Relaxed surfaces of Ti7WN8 (Fm-3m)

Miller indices refer to the conventional cell with roughly a = 8.5 Å. A slab's termination, or an adsorbate's site, needn't be the most stable one. Unless it was free, the lattice is the bulk crystal's, which may come from another functional.

A (100) slab with OH added as an adsorbate (HN16OTi14W2), relaxed in RPBE with the first 16 atoms held:
34
Lattice="6.0577 0 0 0 6.0577 0 0 0 21.1833" pbc="T T F"
N 0 0 5.997
N 3.029 0 6.103
N 0 3.029 6.103
N 3.029 3.029 6.137
Ti 1.492 1.492 6.266
Ti 4.566 1.492 6.266
Ti 1.492 4.566 6.266
Ti 4.566 4.566 6.266
W 0 0 8.28
Ti 3.029 0 8.28
N 1.527 1.527 8.28
N 4.53 1.527 8.28
Ti 0 3.029 8.28
Ti 3.029 3.029 8.28
N 1.527 4.53 8.28
N 4.53 4.53 8.28
Ti 4.51 1.548 10.433
N 3.03 3.03 10.38
Ti 1.547 4.51 10.432
N 0.001 0.002 10.455
N 3.028 0 10.454
Ti 1.565 1.566 10.478
N 0 3.028 10.453
Ti 4.495 4.494 10.463
Ti 6.048 3.033 12.463
Ti 3.032 6.048 12.462
Ti 6.051 6.053 12.453
N 4.559 1.495 12.6
W 3.03 3.028 12.591
N 1.496 4.559 12.599
N 4.567 4.567 12.637
N 1.495 1.495 12.654
O 3.088 3.088 14.589
H 2.477 2.478 15.031

A (100) slab with OH added as an adsorbate (HN16OTi14W2), relaxed in RPBE with the first 16 atoms held:
34
Lattice="6.0577 0 0 0 6.0577 0 0 0 21.1833" pbc="T T F"
N 0 0 5.997
N 3.029 0 6.103
N 0 3.029 6.103
N 3.029 3.029 6.137
Ti 1.492 1.492 6.266
Ti 4.566 1.492 6.266
Ti 1.492 4.566 6.266
Ti 4.566 4.566 6.266
W 0 0 8.28
Ti 3.029 0 8.28
N 1.527 1.527 8.28
N 4.53 1.527 8.28
Ti 0 3.029 8.28
Ti 3.029 3.029 8.28
N 1.527 4.53 8.28
N 4.53 4.53 8.28
Ti 1.513 1.516 10.442
N 0.002 3.03 10.449
N 3.004 3.051 10.362
Ti 4.539 4.541 10.448
Ti 1.487 4.569 10.408
N 3.027 6.055 10.449
N 6.044 0.011 10.458
Ti 4.528 1.528 10.525
W 3.111 2.955 12.379
Ti 0.028 3.047 12.457
Ti 3.007 6.032 12.456
N 1.531 1.517 12.61
N 1.547 4.51 12.562
N 4.542 4.528 12.62
N 4.558 1.498 12.746
Ti 5.993 0.054 12.856
O 0.097 5.966 14.73
H 5.618 0.45 15.328
